Relaxed surfaces of Sr3Bi4O9 (P21/m)

Miller indices refer to the conventional cell with roughly a = 7.4 Å, b = 6.1 Å, c = 27.2 Å, beta = 106.5°. A slab's termination, or an adsorbate's site, needn't be the most stable one. Unless it was free, the lattice is the bulk crystal's, which may come from another functional.

A (100) slab (32 Bi, 72 O and 24 Sr atoms), relaxed in r2SCAN+rVV10:
128
Lattice="6.1471 0 0 0 26.7212 0 0 0 30.2605" pbc="T T F"
O 1.537 0.983 8.211
O 1.537 20.123 8.336
O 1.537 12.638 8.601
Bi 1.537 25.703 8.709
Bi 1.537 6.797 8.867
Bi 1.537 18.142 8.869
Bi 1.537 2.908 8.958
Bi 1.537 10.497 8.951
Bi 1.537 22.067 9.026
Bi 1.537 14.566 9.122
O 1.537 8.535 9.979
O 0.019 6.221 10.094
O 3.054 6.221 10.094
O 0.066 25.623 10.147
O 3.007 25.623 10.147
O 3.17 10.648 10.299
O 6.05 10.648 10.299
O 0.065 18.11 10.308
O 3.009 18.11 10.308
O 0.064 2.668 10.35
O 3.01 2.668 10.35
O 0.054 21.916 10.424
O 3.02 21.916 10.424
Sr 4.61 0.79 10.682
Sr 4.61 8.348 10.652
O 0.16 14.523 10.671
O 2.913 14.523 10.671
Sr 4.61 4.508 10.809
Bi 4.61 12.278 10.766
Sr 4.61 20.032 10.817
Sr 4.61 23.816 10.843
Sr 4.61 16.312 10.97
Sr 1.537 6.481 12.188
Sr 1.537 10.221 12.348
Sr 1.537 25.669 12.259
Sr 1.537 18.151 12.401
Sr 1.537 2.698 12.495
O 3.227 12.229 12.63
O 5.994 12.229 12.63
Bi 1.537 14.452 12.571
Sr 1.537 21.906 12.582
O 3.164 8.315 12.73
O 6.057 8.315 12.73
O 3.144 0.749 12.827
O 6.077 0.749 12.827
O 3.127 4.664 12.896
O 6.093 4.664 12.896
O 3.144 19.921 12.941
O 6.077 19.921 12.941
O 3.137 23.862 12.922
O 6.084 23.862 12.922
O 0 16.151 12.997
O 3.073 16.151 12.997
Bi 4.61 0.933 14.236
Bi 4.61 8.44 14.176
Bi 4.61 11.944 14.16
Bi 4.61 4.522 14.298
Bi 4.61 23.741 14.346
Bi 4.61 20.111 14.373
Bi 4.61 16.02 14.464
O 4.61 13.822 14.936
O 4.61 6.509 15.026
O 1.537 10.301 15.054
O 4.61 25.724 15.09
O 1.537 2.771 15.17
O 4.61 18.194 15.206
O 1.537 21.986 15.235
O 1.537 14.673 15.324
Bi 1.537 12.475 15.796
Bi 1.537 4.754 15.915
Bi 1.537 8.384 15.888
Bi 1.537 0.841 16.025
Bi 1.537 23.973 15.963
Bi 1.537 16.551 16.101
Bi 1.537 20.055 16.085
O 0.063 4.633 17.338
O 3.011 4.633 17.338
O 0.07 8.574 17.32
O 3.003 8.574 17.32
O 0 12.344 17.263
O 3.074 12.344 17.263
O 0.07 1.025 17.433
O 3.003 1.025 17.433
O 0.054 23.831 17.365
O 3.02 23.831 17.365
O 0.09 20.18 17.531
O 2.983 20.18 17.531
O 0.153 16.266 17.63
O 2.92 16.266 17.63
Sr 4.61 6.589 17.679
Bi 4.61 14.043 17.689
Sr 4.61 25.797 17.766
Sr 4.61 10.344 17.859
Sr 4.61 18.274 17.913
Sr 4.61 2.826 18.002
Sr 4.61 22.014 18.073
Sr 1.537 12.183 19.29
Sr 1.537 4.679 19.417
Sr 1.537 8.463 19.443
Bi 1.537 16.217 19.494
Sr 1.537 23.987 19.451
Sr 1.537 0.984 19.579
O 3.234 13.972 19.59
O 5.987 13.972 19.59
Sr 1.537 20.147 19.609
O 3.127 6.579 19.837
O 6.094 6.579 19.837
O 3.138 25.827 19.91
O 6.083 25.827 19.91
O 3.138 10.385 19.952
O 6.082 10.385 19.952
O 0.097 17.847 19.961
O 2.977 17.847 19.961
O 3.14 2.872 20.114
O 6.081 2.872 20.114
O 3.093 22.274 20.166
O 6.128 22.274 20.166
O 4.61 19.96 20.281
Bi 4.61 13.929 21.138
Bi 4.61 6.428 21.235
Bi 4.61 17.998 21.309
Bi 4.61 25.587 21.303
Bi 4.61 10.353 21.392
Bi 4.61 21.698 21.394
Bi 4.61 2.792 21.552
O 4.61 15.857 21.66
O 4.61 8.372 21.924
O 4.61 0.791 22.049

A (100) slab (48 Bi, 108 O and 36 Sr atoms), relaxed in r2SCAN+rVV10:
192
Lattice="6.1471 0 0 0 26.7212 0 0 0 37.3602" pbc="T T F"
O 1.537 20.165 8.242
O 1.537 1.086 8.264
O 1.537 12.639 8.361
Bi 1.537 18.16 8.7
Bi 1.537 25.797 8.718
Bi 1.537 22.109 8.922
Bi 1.537 3.008 9.026
Bi 1.537 6.965 9.024
Bi 1.537 14.534 9.016
Bi 1.537 10.602 9.075
O 0.062 18.112 10.139
O 3.012 18.112 10.139
O 0.012 6.341 10.222
O 3.061 6.341 10.222
O 1.537 8.647 10.218
O 0.064 25.698 10.153
O 3.009 25.698 10.153
O 0.052 21.963 10.323
O 3.022 21.963 10.323
O 0.063 2.756 10.417
O 3.011 2.756 10.417
O 3.133 10.847 10.445
O 6.087 10.847 10.445
O 0.057 14.399 10.46
O 3.016 14.399 10.46
Sr 4.61 20.046 10.648
Sr 4.61 0.867 10.714
Sr 4.61 8.493 10.798
Sr 4.61 16.284 10.776
Sr 4.61 23.861 10.779
Sr 4.61 4.607 10.886
Bi 4.61 12.487 10.927
Sr 1.537 18.149 12.212
Sr 1.537 6.595 12.309
Sr 1.537 25.707 12.256
Sr 1.537 10.36 12.477
Sr 1.537 21.925 12.476
Sr 1.537 2.767 12.555
Bi 1.537 14.455 12.633
O 0 16.183 12.831
O 3.074 16.183 12.831
O 3.143 19.933 12.786
O 6.078 19.933 12.786
O 3.14 0.787 12.862
O 6.08 0.787 12.862
O 3.164 8.445 12.878
O 6.057 8.445 12.878
O 3.194 12.471 12.933
O 6.027 12.471 12.933
O 3.136 23.871 12.866
O 6.085 23.871 12.866
O 3.123 4.736 12.976
O 6.097 4.736 12.976
Bi 4.61 20.092 14.209
Bi 4.61 0.927 14.273
Bi 4.61 8.517 14.329
Bi 4.61 16.076 14.302
Bi 4.61 23.726 14.279
Bi 4.61 4.577 14.368
Bi 4.61 12.044 14.384
O 1.537 14.583 14.914
O 4.61 18.139 14.995
O 4.61 6.555 15.117
O 4.61 25.682 15.072
O 1.537 2.758 15.243
O 1.537 10.349 15.214
O 1.537 21.9 15.184
O 4.61 13.841 15.411
Bi 1.537 0.765 15.945
Bi 1.537 19.9 15.876
Bi 1.537 4.73 16.041
Bi 1.537 8.386 15.965
Bi 1.537 16.348 15.97
Bi 1.537 23.851 16.025
Bi 1.537 12.402 16.061
O 3.099 15.904 17.249
O 6.122 15.904 17.249
O 0.065 19.942 17.309
O 3.009 19.942 17.309
O 0.062 0.871 17.359
O 3.011 0.871 17.359
O 0.056 4.599 17.45
O 3.017 4.599 17.45
O 0.063 8.55 17.385
O 3.011 8.55 17.385
O 0.057 23.665 17.422
O 3.016 23.665 17.422
O 0.032 12.335 17.54
O 3.041 12.335 17.54
Bi 4.61 14.118 17.598
Sr 4.61 17.992 17.669
Sr 4.61 6.565 17.776
Sr 4.61 25.65 17.756
Sr 4.61 2.722 17.913
Sr 4.61 21.805 17.886
Sr 4.61 10.353 17.986
Sr 1.537 0.826 19.447
Sr 1.537 19.916 19.374
Sr 1.537 8.464 19.474
Sr 1.537 4.619 19.604
Sr 1.537 23.704 19.585
Sr 1.537 12.277 19.691
Bi 1.537 16.151 19.762
O 3.106 17.933 19.821
O 6.115 17.933 19.821
O 3.131 6.604 19.939
O 6.09 6.604 19.939
O 3.13 25.67 19.91
O 6.091 25.67 19.91
O 3.136 2.676 20.001
O 6.085 2.676 20.001
O 3.136 21.718 19.975
O 6.084 21.718 19.975
O 3.139 10.326 20.051
O 6.082 10.326 20.051
O 0.026 14.365 20.111
O 3.048 14.365 20.111
Bi 4.61 6.418 21.336
Bi 4.61 17.867 21.299
Bi 4.61 25.539 21.319
Bi 4.61 2.783 21.416
Bi 4.61 13.921 21.39
Bi 4.61 21.883 21.396
Bi 4.61 10.369 21.484
O 1.537 16.428 21.949
O 4.61 0.79 22.118
O 4.61 19.92 22.146
O 4.61 8.369 22.176
O 1.537 23.713 22.244
O 1.537 4.587 22.288
O 1.537 12.13 22.366
O 4.61 15.686 22.446
Bi 1.537 18.225 22.976
Bi 1.537 21.752 23.031
Bi 1.537 25.692 22.992
Bi 1.537 2.621 23.088
Bi 1.537 6.543 23.081
Bi 1.537 14.193 23.058
Bi 1.537 10.177 23.152
O 0.12 17.798 24.427
O 2.954 17.798 24.427
O 0.05 25.533 24.385
O 3.024 25.533 24.385
O 0.067 2.76 24.498
O 3.007 2.76 24.498
O 0.062 6.398 24.494
O 3.012 6.398 24.494
O 0 14.086 24.529
O 3.074 14.086 24.529
O 0.09 21.824 24.482
O 2.984 21.824 24.482
O 0.069 10.336 24.575
O 3.004 10.336 24.575
Bi 4.61 15.814 24.727
Sr 4.61 0.781 24.806
Sr 4.61 8.344 24.885
Sr 4.61 19.909 24.883
Sr 4.61 4.561 25.104
Sr 4.61 12.12 25.148
Sr 4.61 23.674 25.052
Bi 1.537 17.782 26.434
Sr 1.537 25.661 26.474
Sr 1.537 2.68 26.646
Sr 1.537 6.408 26.581
Sr 1.537 13.985 26.584
Sr 1.537 21.776 26.562
Sr 1.537 10.222 26.712
O 3.136 0.792 26.944
O 6.085 0.792 26.944
O 3.131 15.87 26.9
O 6.09 15.87 26.9
O 0.06 19.421 26.916
O 3.014 19.421 26.916
O 3.125 8.306 27.038
O 6.095 8.306 27.038
O 4.61 21.622 27.143
O 3.086 23.928 27.138
O 6.135 23.928 27.138
O 3.138 4.571 27.208
O 6.083 4.571 27.208
O 3.136 12.157 27.221
O 6.085 12.157 27.221
Bi 4.61 0.54 28.334
Bi 4.61 15.735 28.344
Bi 4.61 19.667 28.286
Bi 4.61 23.304 28.336
Bi 4.61 8.16 28.438
Bi 4.61 4.472 28.642
Bi 4.61 12.109 28.66
O 4.61 17.63 28.999
O 4.61 2.462 29.096
O 4.61 10.104 29.118

A (001) slab (16 Bi, 36 O and 12 Sr atoms), relaxed in r2SCAN+rVV10:
64
Lattice="6.1471 0 0 0 7.318 0 0 0 40.3636" pbc="T T F"
O 5.686 6.406 7.987
Bi 4.436 2.767 8.368
O 3.032 4.564 8.422
Bi 1.222 0.132 8.803
Bi 4.276 5.916 9.388
O 0.01 1.625 9.559
O 3.117 1.786 9.594
O 5.227 4.087 9.853
Sr 1.484 3.628 10.341
O 1.302 6.342 10.63
Sr 4.662 1.594 11.658
O 3.14 3.524 12.306
O 0.019 3.433 12.483
Bi 4.691 4.84 12.604
Bi 1.56 6.437 12.787
O 3.063 0.462 13.173
O 0.1 0.459 13.274
Sr 1.618 2.426 13.969
O 4.6 5.044 14.715
Sr 4.665 0.321 15.282
O 3.213 2.396 15.854
O 6.146 2.421 15.855
Bi 4.669 3.729 16.378
Bi 1.593 5.543 16.56
O 0.113 6.843 17.098
O 3.063 6.848 17.105
Sr 1.593 1.619 17.654
O 1.598 4.252 18.247
Sr 4.665 6.829 19.023
O 3.189 1.513 19.645
O 6.143 1.512 19.641
Bi 4.667 2.898 19.943
Bi 1.594 4.425 20.363
O 0.115 5.809 20.661
O 3.07 5.811 20.665
Sr 1.591 0.493 21.283
O 4.672 3.07 22.059
Sr 4.667 5.703 22.652
O 3.186 0.48 23.209
O 6.137 0.475 23.201
Bi 4.667 1.779 23.747
Bi 1.595 3.594 23.928
O 0.139 4.926 24.452
O 3.072 4.902 24.452
Sr 1.591 7.002 25.025
O 1.526 2.279 25.592
Sr 4.692 4.896 26.337
O 3.173 6.863 27.033
O 6.137 6.86 27.133
Bi 4.634 0.885 27.519
Bi 1.617 2.483 27.703
O 3.093 3.889 27.824
O 0.066 3.799 28.001
Sr 1.589 5.729 28.649
O 4.375 0.98 29.677
Sr 4.558 3.694 29.966
O 2.153 3.236 30.453
O 0.044 5.537 30.713
O 3.084 5.697 30.747
Bi 1.202 1.407 30.919
Bi 4.296 7.19 31.503
O 6.105 2.759 31.884
Bi 1.362 4.555 31.938
O 2.613 0.917 32.319

A (017) slab (64 Bi, 144 O and 48 Sr atoms), relaxed in r2SCAN+rVV10 with the first 114 atoms held:
256
Lattice="7.318 0 0 0.841 50.2358 0 0 0 27.1223" pbc="T T F"
O 1.145 27.128 11.137
O 3.092 12.797 11.172
Bi 1.717 30.731 11.16
O 5.853 48.707 11.218
Bi 5.51 2.126 11.329
Bi 3.596 16.459 11.294
O 5.325 36.214 11.32
Bi 0.968 37.984 11.288
O 2.415 0.332 11.442
Bi 4.411 9.354 11.414
O 0.486 14.681 11.435
Bi 2.465 23.681 11.371
Bi 7.198 45.25 11.435
O 1.512 7.569 11.547
O 5.787 29.096 11.482
O 4.302 43.446 11.536
O 6.876 21.929 11.551
O 0.641 34.58 11.593
Sr 6.819 6.008 11.816
Sr 5.7 13.153 11.764
Sr 4.871 20.358 11.81
Sr 3.719 27.518 11.783
Bi 2.802 34.703 11.798
Sr 2.309 41.898 11.828
Sr 1.154 49.041 11.773
Sr 0.499 9.788 12.134
Sr 5.85 24.134 12.122
Sr 3.288 45.674 12.14
Sr 1.618 2.643 12.186
Sr 7.005 16.991 12.177
Bi 5.357 31.329 12.152
Sr 4.44 38.514 12.167
O 5.806 8.227 12.403
O 3.857 22.586 12.414
O 7.518 31.452 12.357
O 1.283 44.103 12.399
O 6.832 1.115 12.515
Bi 2.907 6.442 12.536
O 4.903 15.464 12.508
Bi 0.961 20.782 12.515
O 2.372 36.936 12.468
Bi 1.808 13.67 12.621
O 2.834 29.818 12.63
Bi 5.694 42.351 12.579
O 2.306 17.325 12.732
Bi 7.191 28.048 12.662
Bi 4.563 49.573 12.656
O 4.226 2.999 12.778
Bi 6.442 35.301 12.79
O 7.014 38.904 12.813
O 5.325 33.575 12.911
O 0.486 12.149 12.961
O 5.787 26.514 13.037
O 3.256 48.035 12.968
O 1.512 5.041 13.07
O 6.876 19.394 13.078
O 4.302 40.916 13.06
O 1.283 41.372 14.044
O 5.806 5.49 14.052
O 3.857 19.851 14.062
O 2.372 34.253 14.085
O 4.903 12.731 14.154
O 2.834 27.191 14.212
O 7.673 48.618 14.162
O 3.092 7.532 14.345
O 1.145 21.863 14.309
Bi 1.717 25.465 14.332
O 5.853 43.442 14.39
Bi 3.596 11.193 14.466
Bi 2.465 18.416 14.543
O 5.325 30.949 14.493
Bi 0.968 32.719 14.46
Bi 6.351 47.097 14.501
Bi 4.411 4.089 14.586
O 0.486 9.415 14.607
Bi 7.198 39.984 14.607
O 3.256 45.303 14.614
O 1.512 2.304 14.719
O 6.876 16.663 14.723
O 5.787 23.83 14.654
O 4.302 38.181 14.708
O 0.641 29.315 14.766
Sr 5.7 7.888 14.936
Sr 1.154 43.776 14.945
Sr 6.819 0.743 14.988
Sr 4.871 15.092 14.982
Sr 3.719 22.253 14.955
Bi 2.802 29.438 14.97
Sr 2.309 36.633 15
Sr 0.499 4.523 15.306
Sr 7.005 11.725 15.35
Sr 5.85 18.869 15.294
Bi 5.357 26.063 15.325
Sr 4.44 33.249 15.339
Sr 3.288 40.409 15.312
Sr 2.459 47.613 15.359
O 7.518 26.186 15.529
O 5.806 2.961 15.575
O 3.857 17.32 15.587
O 2.372 31.671 15.641
O 1.283 38.838 15.571
Bi 2.907 1.177 15.708
O 4.903 10.199 15.68
Bi 0.961 15.517 15.687
O 7.673 46.086 15.687
Bi 1.808 8.404 15.794
Bi 7.191 22.782 15.835
O 2.834 24.552 15.802
Bi 5.694 37.085 15.751
Bi 4.563 44.308 15.828
O 2.306 12.059 15.904
O 5.067 47.97 15.95
Bi 6.442 30.036 15.963
O 7.014 33.638 15.986
O 0.64 2.028 7.449
O 6.043 16.394 7.45
Bi 6.188 1.118 7.735
Bi 4.282 15.463 7.726
Bi 2.73 29.108 7.738
O 7.02 8.912 7.939
O 4.176 30.552 7.896
O 5.03 23.376 8.014
Bi 1.809 36.286 8.043
O 2.456 44.725 7.99
Bi 5.603 7.463 8.093
Bi 3.676 21.877 8.065
Bi 1.033 43.282 8.121
O 0.767 39.695 8.292
O 5.281 2.996 8.379
O 2.57 5.569 8.399
O 3.346 17.319 8.386
O 0.61 19.928 8.388
O 6.767 27.181 8.485
O 5.325 41.515 8.502
O 1.164 12.941 8.596
O 3.918 48.816 8.615
Sr 0.455 4.109 8.728
Sr 5.831 18.482 8.72
O 1.221 30.184 8.673
Sr 6.897 11.091 8.75
Sr 4.908 25.665 8.799
Bi 2.809 39.876 8.846
Sr 2.364 46.934 8.754
Sr 3.941 32.702 8.853
O 5.796 34.373 8.858
Sr 2.119 0.778 9.022
Sr 7.536 15.148 9.009
Sr 6.105 29.443 8.988
Sr 1.714 7.828 9.096
Sr 7.047 22.231 9.094
Sr 4.484 43.706 9.116
O 3.674 27.922 9.212
O 2.575 34.773 9.184
Bi 5.397 36.583 9.193
O 2.871 37.63 9.152
O 6.835 6.359 9.298
Bi 2.823 11.958 9.275
O 5.123 14.432 9.348
O 4.889 20.739 9.279
Bi 0.986 26.134 9.291
O 7.515 36.556 9.292
Bi 5.592 47.869 9.314
O 7.016 0.092 9.362
Bi 3.92 4.405 9.424
Bi 1.98 18.779 9.396
O 2.267 42.157 9.356
O 2.332 22.629 9.54
O 4.3 8.319 9.557
Bi 7.396 33.348 9.647
Bi 6.636 40.479 9.62
O 7.087 44.181 9.587
O 2.45 3.055 9.868
O 1.644 10.338 9.867
O 0.518 17.427 9.873
O 5.468 38.761 9.884
O 4.43 46.225 9.879
O 6.991 24.657 9.972
O 5.976 31.863 10.011
O 5.807 10.785 10.854
O 2.397 39.618 10.946
O 1.27 46.675 10.856
O 6.871 3.657 11.041
O 4.94 18.009 11.04
O 3.87 25.129 10.95
O 2.829 32.56 11.095
O 5.33 28.206 16.027
O 0.447 6.874 16.081
O 3.219 42.757 16.082
O 5.762 21.148 16.176
O 4.289 35.637 16.172
O 6.889 14.092 16.266
O 2.352 49.981 16.268
O 2.183 28.904 17.111
O 3.729 14.542 17.243
O 2.691 22.006 17.238
O 1.168 36.109 17.15
O 7.641 43.339 17.249
O 5.674 0.193 17.255
O 4.868 7.476 17.255
O 1.072 16.585 17.535
Bi 1.523 20.288 17.502
Bi 0.763 27.419 17.475
O 3.018 2.211 17.566
O 5.827 38.138 17.583
Bi 3.397 6.125 17.698
Bi 6.179 41.988 17.726
O 0.483 4.172 17.824
O 0.302 10.439 17.76
Bi 2.567 12.898 17.808
O 5.892 18.61 17.766
O 0.644 24.211 17.83
Bi 7.173 34.633 17.831
O 3.27 40.027 17.843
O 3.036 46.335 17.774
Bi 5.336 48.809 17.847
Bi 2.763 24.184 17.93
O 5.584 25.993 17.939
O 4.485 32.845 17.911
Sr 5.604 2.703 18.026
Sr 3.675 17.061 18.006
O 5.288 23.137 17.971
Sr 1.112 38.536 18.028
Sr 5.199 9.753 18.101
Sr 2.054 31.323 18.135
Sr 7.941 45.618 18.113
Bi 5.35 20.89 18.277
O 2.363 26.393 18.264
Sr 4.218 28.065 18.269
Sr 3.251 35.101 18.324
Sr 6.863 6.422 18.395
Sr 5.795 13.833 18.368
O 6.938 30.583 18.449
Sr 2.328 42.285 18.402
Sr 1.262 49.676 18.372
O 4.241 11.951 18.507
O 6.995 47.825 18.526
O 2.834 19.252 18.62
O 1.392 33.586 18.637
O 4.748 4.962 18.724
O 2.037 7.535 18.743
O 7.549 40.838 18.735
O 4.813 43.448 18.736
O 7.392 21.072 18.83
Bi 1.715 3.068 19.029
Bi 7.126 17.485 19.001
O 5.703 16.042 19.132
Bi 6.35 24.481 19.079
O 3.129 37.391 19.109
Bi 4.483 38.889 19.058
O 0.298 1.619 19.184
O 3.983 30.215 19.226
Bi 1.13 9.413 19.387
Bi 5.429 31.658 19.385
Bi 3.877 45.303 19.396
O 6.678 8.503 19.673
O 2.116 44.372 19.672

A (016) slab (48 Bi, 108 O and 36 Sr atoms), relaxed in r2SCAN+rVV10 with the first 82 atoms held:
192
Lattice="7.318 0 0 0.841 45.0822 0 0 0 27.4551" pbc="T T F"
Sr 1.618 2.316 11.565
Bi 2.907 6.131 11.646
O 4.302 37.944 11.579
O 0.486 11.853 11.668
Bi 0.968 32.478 11.716
O 2.834 26.947 11.858
O 5.325 30.715 11.874
O 6.832 0.816 12
Sr 2.309 36.42 11.98
Sr 3.288 40.209 12.025
O 4.226 2.713 12.13
Bi 1.717 25.233 12.099
O 3.857 19.613 12.225
O 1.512 4.77 12.278
O 1.145 21.638 12.33
O 0.641 29.104 12.261
Bi 4.563 44.134 12.266
O 1.283 38.66 12.395
O 5.787 23.625 12.536
Bi 2.802 29.241 12.456
Sr 4.44 33.068 12.556
Bi 5.694 36.924 12.698
O 3.256 42.622 12.685
O 4.903 12.518 12.818
Bi 2.465 18.216 12.806
Sr 3.719 22.072 12.947
Bi 5.357 25.9 13.047
O 2.372 31.516 12.968
O 6.876 16.481 13.109
O 5.806 5.288 13.225
Bi 3.596 11.006 13.238
O 7.518 26.037 13.242
O 7.014 33.502 13.174
O 4.302 35.527 13.278
O 3.092 7.345 13.374
Bi 6.442 29.907 13.404
O 0.486 9.242 13.503
Sr 4.871 14.932 13.478
Sr 5.85 18.721 13.524
O 2.834 24.426 13.63
O 5.325 28.194 13.646
Bi 7.191 22.663 13.787
O 7.673 43.287 13.835
Bi 4.411 3.928 13.857
Sr 5.7 7.742 13.939
O 3.857 17.197 13.924
O 1.512 2.157 14.115
Sr 7.005 11.599 14.081
Bi 0.961 15.405 14.151
O 1.283 36.052 14.228
O 5.787 21.159 14.269
Bi 6.351 41.794 14.281
O 5.853 38.14 14.427
Sr 6.819 0.618 14.494
Sr 0.499 4.411 14.545
O 4.903 10.099 14.518
O 3.256 40.012 14.52
O 2.306 11.971 14.611
Bi 1.808 8.318 14.758
O 6.876 14.06 14.81
O 2.372 28.952 14.77
O 5.806 2.873 14.923
Bi 7.198 34.707 14.887
Sr 1.154 38.513 14.957
O 4.302 32.915 15.114
Sr 2.459 42.37 15.1
Bi 2.907 1.102 15.181
O 0.486 6.824 15.203
Bi 0.968 27.449 15.251
O 2.834 21.918 15.393
O 5.325 25.686 15.409
Sr 2.309 31.391 15.515
O 7.673 40.869 15.535
Bi 1.717 20.204 15.634
Sr 3.288 35.18 15.56
O 5.067 42.767 15.665
O 3.857 14.584 15.76
O 0.641 24.075 15.796
Bi 4.563 39.105 15.801
O 2.353 44.823 15.813
O 1.145 16.609 15.865
O 1.283 33.631 15.93
O 2.527 38.81 7.861
Bi 1.091 37.409 8.117
O 3.733 42.907 8.338
Sr 2.313 41.067 8.52
O 4.475 24.762 8.56
O 0.781 33.904 8.642
Bi 1.825 30.524 8.657
O 5.331 35.738 8.662
Bi 2.854 23.541 8.761
Bi 5.45 42.154 9.014
Sr 4.522 37.982 9.131
Bi 2.825 34.149 9.176
O 5.055 17.66 9.504
O 2.299 36.416 9.493
O 7.174 38.486 9.48
Bi 3.703 16.158 9.649
O 1.755 25.123 9.605
Sr 3.828 26.887 9.583
O 5.682 28.658 9.585
O 5.95 10.549 9.672
O 6.835 21.536 9.67
Bi 5.375 30.889 9.725
O 4.442 40.469 9.736
Bi 4.408 9.258 9.756
O 7.486 30.815 9.839
O 2.83 31.922 9.757
O 2.555 29.067 9.889
Bi 6.635 34.813 9.875
O 0.63 14.126 9.962
Sr 4.969 19.998 10.091
Sr 6.088 23.773 10.052
O 2.857 10.762 10.296
O 3.783 22.474 10.337
O 5.459 33.128 10.262
Bi 7.331 27.727 10.384
O 6.883 3.344 10.459
Sr 5.874 12.787 10.517
Sr 7.081 16.555 10.635
Bi 1.03 20.514 10.562
Bi 5.567 1.83 10.717
O 1.428 7.198 10.719
O 1.281 41.118 10.669
Bi 2.023 12.863 10.831
O 4.934 15.096 10.917
O 5.95 26.222 10.872
O 5.845 43.15 10.853
Sr 0.51 9.439 11.021
Sr 6.827 5.687 11.066
O 2.345 16.983 11.06
O 2.318 0.019 11.181
O 5.443 8.132 11.233
Bi 7.218 39.692 11.247
O 7.019 19.091 11.297
O 2.395 34.08 11.291
Sr 1.172 43.575 11.514
Bi 2.822 24.211 15.796
O 5.933 18.51 15.949
Sr 4.431 27.98 15.995
O 2.49 26.46 16.225
O 3.21 37.582 16.169
O 4.892 7.488 16.271
Bi 5.677 31.894 16.316
Bi 2.612 13.013 16.411
Sr 3.787 17.066 16.382
Bi 5.434 20.903 16.436
O 0.249 10.596 16.606
O 5.266 23.081 16.575
O 6.966 28.553 16.681
O 5.687 0.238 16.78
Bi 3.398 6.21 16.832
O 4.273 30.456 16.821
Sr 5.168 9.846 16.947
O 2.956 19.259 16.896
O 7.504 20.93 16.884
Bi 6.384 24.732 16.934
O 3.011 2.249 16.973
Sr 5.874 13.877 16.967
O 0.478 4.238 17.078
O 4.234 12.068 17.214
Bi 7.2 17.589 17.294
O 7.62 38.277 17.293
Sr 5.602 2.814 17.393
Sr 6.873 6.544 17.509
Bi 5.348 43.757 17.489
O 5.823 16.121 17.6
O 3.041 41.261 17.591
O 2.072 7.709 17.777
O 1.133 31.135 17.761
Bi 6.142 36.973 17.84
O 4.748 5.099 17.93
Sr 7.943 40.61 17.985
Sr 1.276 44.672 17.952
O 5.698 33.02 18.113
O 3.233 35.044 18.093
O 7.008 42.831 18.242
Bi 1.114 9.637 18.255
Bi 1.715 3.235 18.361
Sr 1.032 33.599 18.423
Bi 7.411 29.481 18.521
Sr 2.29 37.32 18.508
O 0.293 1.803 18.628
O 6.681 8.713 18.598
O 4.786 38.448 18.789
O 7.489 35.889 18.949
O 1.823 28.636 19.047
Sr 3.259 30.47 18.993
Bi 3.873 40.37 19.292
Bi 4.421 34.088 19.456
O 2.107 39.478 19.644
O 2.988 32.681 19.735
